Relaxed point defects in NiPdSi2 (P21/m)

Each is one defect in a periodic cell, named by the atoms that it adds and removes. Nearby atoms may have rearranged, and its site needn't be the most stable one. Unless it was free, the lattice is the bulk crystal's, which may come from another functional.

One interstitial B atom (BNi16Pd16Si32), relaxed in PBEsol with the lattice free:
65
Lattice="-5.2712 -6.8845 -5.8237 5.2712 -6.8845 5.8238 -5.3672 6.8845 5.8281" pbc="T T T"
Ni -5.197 -6.055 -4.003
Si -3.666 -7.742 -3.353
Si -3.661 -4.318 -3.369
Si -6.805 -2.839 -2.392
Ni -5.294 -4.405 -1.757
Pd -2.635 -7.742 -1.101
Pd -2.655 -4.29 -1.108
Si -4.42 -6.058 -0.399
Si -4.484 -2.659 -0.432
Si -0.821 -11.287 0.424
Si -0.82 -4.197 0.424
Si -0.766 -7.742 0.466
Si -0.827 -0.858 0.475
Si -6.162 -4.365 0.552
Si -6.112 -0.858 0.558
Pd -7.896 -2.568 1.149
Pd -7.896 0.852 1.149
Pd -2.591 -9.43 1.174
Pd -2.591 -6.055 1.174
Pd -2.633 -2.55 1.15
Pd -2.633 0.834 1.15
Ni 0.072 -9.667 1.704
Ni 0.072 -5.818 1.703
Ni 0.074 -2.545 1.821
Ni -5.252 -6.047 1.88
Ni -5.26 -2.626 1.854
Ni -5.26 0.91 1.854
Si -3.715 -7.742 2.505
Si 1.319 -7.742 2.534
Si -3.702 -4.314 2.467
Si 1.61 -4.282 2.455
Si -3.767 -0.858 2.463
Si -3.702 2.598 2.467
Ni -0.971 -7.742 2.78
Si -1.534 -5.761 3.432
Si -6.899 -2.591 3.415
Si -1.572 -2.534 3.391
Si -1.572 0.818 3.391
Si -6.899 0.875 3.415
Ni -5.374 -4.337 3.988
Ni -5.372 -0.858 4.041
Ni -5.374 2.621 3.988
Ni -0.022 -4.195 4.066
Ni -0.035 -0.858 4.053
B 0.23 -7.742 4.508
Pd -2.695 -7.742 4.719
Pd 2.581 -7.742 4.691
Pd 2.616 -4.31 4.716
Pd -2.711 -0.858 4.714
Pd -2.711 -4.215 4.77
Pd -2.711 2.499 4.77
Si -4.45 -6.037 5.349
Si -4.507 -2.609 5.339
Si -4.507 0.893 5.339
Si -4.45 4.321 5.349
Si 0.787 -5.942 5.391
Si 0.851 -2.542 5.425
Si -0.878 -0.858 6.346
Si -0.891 -4.236 6.376
Pd -2.688 -2.493 7.028
Pd -2.688 0.777 7.028
Ni 0.02 -2.553 7.703
Si -1.649 -2.564 9.239
Si -1.649 0.848 9.239
Ni -0.109 -0.858 9.86
